Relaxed structures: P63mc BeO(0001)A on Pnma LaRhO3(110)

8 cells of BeO(0001)A on 1 of LaRhO3(110), with [11-20] along [001]; the film is strained by +4.6% and +2.5% in the plane and −1.1% along its normal. The learned potential PET-MAD placed the film on the substrate, for up to three pairs of terminations. DFT then relaxed up to 6 Å on each side of the interface, with the rest of the substrate held and the rest of the film rigid, and the same atoms of each slab alone.

The interface (72 Be, 20 La, 132 O and 20 Rh atoms), relaxed in r2SCAN+rVV10:
244
Lattice="5.5137 0 0 0 9.7387 0 0 0 56" pbc="T T F"
Rh 0.21 6.913 7.349
O 1.539 5.68 7.352
O 0.368 8.795 7.517
La 5.509 3.323 7.738
O 1.341 1.518 7.945
O 4.051 1.091 7.957
O 3.324 3.775 7.998
La 2.811 8.91 8.136
O 4.046 6.736 8.237
Rh 2.7 5.397 8.95
Rh 0.072 0.422 8.974
O 1.062 4.32 9.631
La 2.741 2.343 9.827
O 2.105 7.171 9.93
O 5.099 2.085 10.144
O 1.748 0.129 10.158
O 4.41 8.938 10.187
La 5.365 6.788 10.418
O 3.853 4.762 10.594
Rh 0.015 3.713 11.299
Rh 2.739 8.556 11.3
O 1.68 2.713 11.989
La 0.083 0.633 12.171
O 0.537 5.375 12.346
O 3.834 7.25 12.453
O 1.078 8.216 12.451
O 3.294 0.352 12.558
La 2.84 5.094 12.733
O 4.436 3.012 12.911
Rh 2.757 2.023 13.609
Rh 0 6.893 13.609
O 1.078 1.034 14.307
La 2.674 8.691 14.486
O 2.22 3.695 14.661
O 4.436 5.569 14.768
O 1.679 6.535 14.766
O 4.977 8.41 14.873
La 5.431 3.414 15.048
O 3.834 1.332 15.226
Rh 0 0.343 15.924
Rh 2.757 5.212 15.924
O 1.679 9.093 16.622
La 0.083 7.011 16.801
O 0.537 2.014 16.976
O 3.834 3.889 17.082
O 1.078 4.855 17.081
O 3.294 6.73 17.188
La 2.84 1.734 17.363
O 4.436 9.39 17.541
Rh 0 3.532 18.239
Rh 2.757 8.401 18.239
O 1.078 7.412 18.937
La 2.674 5.33 19.116
O 2.22 0.334 19.291
O 4.436 2.209 19.397
O 1.679 3.175 19.396
O 4.977 5.05 19.502
La 5.431 0.053 19.677
O 3.834 7.71 19.856
Rh 2.757 1.852 20.554
Rh 0 6.721 20.554
O 1.679 5.732 21.252
La 0.083 3.65 21.43
O 0.537 8.392 21.606
O 3.834 0.529 21.712
O 1.078 1.495 21.711
O 3.294 3.369 21.817
La 2.84 8.112 21.992
O 4.436 6.03 22.171
Rh 0 0.172 22.869
Rh 2.757 5.041 22.869
O 1.078 4.052 23.567
La 2.674 1.97 23.745
O 2.22 6.712 23.92
O 4.436 8.587 24.027
O 1.679 9.553 24.026
O 4.984 1.634 24.207
La 5.435 6.466 24.283
O 3.835 4.359 24.457
Rh 5.5 3.37 25.161
Rh 2.759 8.247 25.165
O 1.621 2.374 25.862
La 0.109 0.353 26.243
O 0.51 5.064 26.189
O 3.29 0.051 26.378
O 3.842 6.955 26.36
O 1.115 7.928 26.378
La 2.793 4.818 26.49
O 4.404 2.775 26.764
Rh 2.76 1.728 27.46
Rh 0.015 6.599 27.489
La 2.832 8.497 28.332
O 2.162 3.397 28.36
O 1.323 0.768 28.552
O 1.612 6.329 28.747
O 5.119 8.117 28.667
O 4.063 0.961 28.752
O 4.358 5.45 28.767
La 5.388 3.012 28.972
Rh 2.619 4.795 29.678
Be 1.307 0.629 30.216
Be 4.369 6.152 30.154
Be 5.332 8.297 30.207
Be 4.072 0.708 30.341
Be 1.487 6.909 30.29
O 1.303 8.693 30.674
O 5.497 1.338 30.836
O 3.899 3.711 30.834
O 4.086 8.921 30.831
O 2.641 1.346 30.925
O 1.331 3.805 30.878
O 2.915 6.42 30.857
O 0.082 6.56 30.9
Be 2.593 2.872 31.07
Be 5.47 1.433 32.413
Be 4.117 3.899 32.441
Be 1.332 8.728 32.389
Be 4.075 8.769 32.404
Be 2.689 1.288 32.54
Be 1.235 3.958 32.462
Be 2.778 6.341 32.482
Be 5.506 6.383 32.49
O 2.68 3.04 32.942
O 1.314 0.584 33
O 4.087 0.629 33.014
O 5.447 3.081 32.978
O 1.358 5.528 32.98
O 4.126 5.5 32.974
O 2.706 7.937 32.97
O 5.47 7.96 32.995
Be 1.331 0.636 34.616
Be 4.088 0.636 34.616
Be 2.709 3.07 34.616
Be 5.466 3.07 34.616
Be 1.331 5.505 34.616
Be 4.088 5.505 34.616
Be 2.709 7.94 34.616
Be 5.466 7.94 34.616
O 2.708 1.452 35.129
O 5.465 1.452 35.129
O 1.33 3.887 35.129
O 4.087 3.887 35.129
O 2.708 6.321 35.129
O 5.465 6.321 35.129
O 1.33 8.756 35.129
O 4.087 8.756 35.129
Be 2.708 1.446 36.776
Be 5.465 1.446 36.776
Be 1.33 3.881 36.776
Be 4.087 3.881 36.776
Be 2.708 6.316 36.776
Be 5.465 6.316 36.776
Be 1.33 8.75 36.776
Be 4.087 8.75 36.776
O 1.331 0.63 37.287
O 4.088 0.63 37.287
O 2.709 3.064 37.287
O 5.466 3.064 37.287
O 1.331 5.499 37.287
O 4.088 5.499 37.287
O 2.709 7.934 37.287
O 5.466 7.934 37.287
Be 1.331 0.636 38.934
Be 4.088 0.636 38.934
Be 2.709 3.07 38.934
Be 5.466 3.07 38.934
Be 1.331 5.505 38.934
Be 4.088 5.505 38.934
Be 2.709 7.94 38.934
Be 5.466 7.94 38.934
O 2.708 1.452 39.447
O 5.465 1.452 39.447
O 1.33 3.887 39.447
O 4.087 3.887 39.447
O 2.708 6.321 39.447
O 5.465 6.321 39.447
O 1.33 8.756 39.447
O 4.087 8.756 39.447
Be 2.708 1.446 41.094
Be 5.465 1.446 41.094
Be 1.33 3.881 41.094
Be 4.087 3.881 41.094
Be 2.708 6.316 41.094
Be 5.465 6.316 41.094
Be 1.33 8.75 41.094
Be 4.087 8.75 41.094
O 1.331 0.63 41.605
O 4.088 0.63 41.605
O 2.709 3.064 41.605
O 5.466 3.064 41.605
O 1.331 5.499 41.605
O 4.088 5.499 41.605
O 2.709 7.934 41.605
O 5.466 7.934 41.605
Be 1.331 0.636 43.251
Be 4.088 0.636 43.251
Be 2.709 3.07 43.251
Be 5.466 3.07 43.251
Be 1.331 5.505 43.251
Be 4.088 5.505 43.251
Be 2.709 7.94 43.251
Be 5.466 7.94 43.251
O 2.708 1.452 43.764
O 5.465 1.452 43.764
O 1.33 3.887 43.764
O 4.087 3.887 43.764
O 2.708 6.321 43.764
O 5.465 6.321 43.764
O 1.33 8.756 43.764
O 4.087 8.756 43.764
Be 2.712 1.448 45.415
Be 5.468 1.439 45.409
Be 1.338 3.871 45.415
Be 4.092 3.875 45.38
Be 2.711 6.308 45.409
Be 5.469 6.317 45.415
Be 1.335 8.744 45.38
Be 4.095 8.741 45.415
O 1.333 0.63 45.888
O 5.466 3.047 45.884
O 2.724 3.059 45.895
O 4.09 5.499 45.888
O 2.709 7.917 45.884
O 5.481 7.928 45.895
O 4.091 0.632 46.024
O 1.335 5.501 46.024
Be 1.313 0.501 47.501
Be 2.802 3.135 47.511
Be 5.358 3.135 47.498
Be 4.069 5.371 47.501
Be 0.045 8.005 47.511
Be 2.601 8.005 47.498
Be 4.081 0.645 47.722
Be 1.325 5.514 47.722
O 4.084 3.885 47.96
O 1.327 8.754 47.96
O 0.028 1.497 48.134
O 2.604 1.492 48.138
O 1.327 3.739 48.096
O 2.785 6.366 48.134
O 5.361 6.362 48.138
O 4.084 8.609 48.096
Be 1.313 2.237 48.652
Be 4.07 7.107 48.652

The strained slab of P63mc BeO(0001)A alone (72 Be and 72 O atoms), relaxed in r2SCAN+rVV10:
144
Lattice="5.5137 0 0 0 9.7387 0 0 0 32" pbc="T T F"
Be 1.281 0.747 7.013
Be 4.124 0.747 7.013
Be 2.703 3.271 7.009
Be 1.367 5.617 7.013
Be 4.038 5.617 7.013
Be 5.459 8.14 7.01
O 2.702 1.598 7.148
O 5.459 6.468 7.147
O 5.459 1.488 7.177
O 1.404 4.084 7.175
O 4.001 4.084 7.175
O 2.703 6.358 7.176
O 1.244 8.953 7.176
O 4.161 8.954 7.176
Be 5.459 1.633 8.762
Be 1.286 4.003 8.758
Be 4.12 4.003 8.758
Be 2.703 6.502 8.761
Be 1.363 8.872 8.759
Be 4.042 8.872 8.759
Be 2.703 1.594 8.866
Be 5.459 6.463 8.866
O 1.338 0.784 9.321
O 4.067 0.784 9.322
O 2.703 3.193 9.318
O 5.459 3.208 9.328
O 1.31 5.654 9.322
O 4.095 5.654 9.322
O 2.703 8.076 9.328
O 5.459 8.062 9.318
Be 1.324 0.783 10.956
Be 4.081 0.783 10.956
Be 2.703 3.217 10.956
Be 5.46 3.217 10.956
Be 1.324 5.652 10.956
Be 4.081 5.652 10.956
Be 2.703 8.087 10.956
Be 5.46 8.087 10.956
O 2.702 1.599 11.468
O 5.459 1.599 11.468
O 1.323 4.034 11.468
O 4.08 4.034 11.468
O 2.702 6.468 11.468
O 5.459 6.468 11.468
O 1.323 8.903 11.468
O 4.08 8.903 11.468
Be 2.702 1.593 13.115
Be 5.459 1.593 13.115
Be 1.323 4.028 13.115
Be 4.08 4.028 13.115
Be 2.702 6.463 13.115
Be 5.459 6.463 13.115
Be 1.323 8.897 13.115
Be 4.08 8.897 13.115
O 1.324 0.777 13.627
O 4.081 0.777 13.627
O 2.703 3.211 13.627
O 5.46 3.211 13.627
O 1.324 5.646 13.627
O 4.081 5.646 13.627
O 2.703 8.081 13.627
O 5.46 8.081 13.627
Be 1.324 0.783 15.273
Be 4.081 0.783 15.273
Be 2.703 3.217 15.273
Be 5.46 3.217 15.273
Be 1.324 5.652 15.273
Be 4.081 5.652 15.273
Be 2.703 8.087 15.273
Be 5.46 8.087 15.273
O 2.702 1.599 15.786
O 5.459 1.599 15.786
O 1.323 4.034 15.786
O 4.08 4.034 15.786
O 2.702 6.468 15.786
O 5.459 6.468 15.786
O 1.323 8.903 15.786
O 4.08 8.903 15.786
Be 2.702 1.593 17.433
Be 5.459 1.593 17.433
Be 1.323 4.028 17.433
Be 4.08 4.028 17.433
Be 2.702 6.463 17.433
Be 5.459 6.463 17.433
Be 1.323 8.897 17.433
Be 4.08 8.897 17.433
O 1.324 0.777 17.944
O 4.081 0.777 17.944
O 2.703 3.211 17.944
O 5.46 3.211 17.944
O 1.324 5.646 17.944
O 4.081 5.646 17.944
O 2.703 8.081 17.944
O 5.46 8.081 17.944
Be 1.324 0.783 19.591
Be 4.081 0.783 19.591
Be 2.703 3.217 19.591
Be 5.46 3.217 19.591
Be 1.324 5.652 19.591
Be 4.081 5.652 19.591
Be 2.703 8.087 19.591
Be 5.46 8.087 19.591
O 2.702 1.599 20.103
O 5.459 1.599 20.103
O 1.323 4.034 20.103
O 4.08 4.034 20.103
O 2.702 6.468 20.103
O 5.459 6.468 20.103
O 1.323 8.903 20.103
O 4.08 8.903 20.103
Be 5.461 1.586 21.749
Be 4.085 4.022 21.719
Be 2.705 6.455 21.749
Be 1.328 8.891 21.719
Be 2.706 1.595 21.755
Be 1.331 4.018 21.754
Be 5.462 6.464 21.755
Be 4.088 8.888 21.754
O 1.327 0.777 22.228
O 2.717 3.206 22.234
O 5.459 3.194 22.223
O 4.083 5.646 22.228
O 2.702 8.064 22.223
O 5.474 8.075 22.234
O 4.085 0.779 22.363
O 1.328 5.648 22.363
Be 1.306 0.648 23.84
Be 5.352 3.282 23.837
Be 4.063 5.518 23.84
Be 2.595 8.152 23.837
Be 2.795 3.282 23.851
Be 0.039 8.152 23.851
Be 4.075 0.792 24.061
Be 1.318 5.661 24.061
O 4.077 4.032 24.299
O 1.32 8.901 24.299
O 1.32 3.886 24.435
O 4.077 8.756 24.435
O 0.022 1.644 24.474
O 2.597 1.639 24.477
O 2.779 6.513 24.474
O 5.354 6.509 24.477
Be 1.306 2.385 24.991
Be 4.063 7.254 24.991
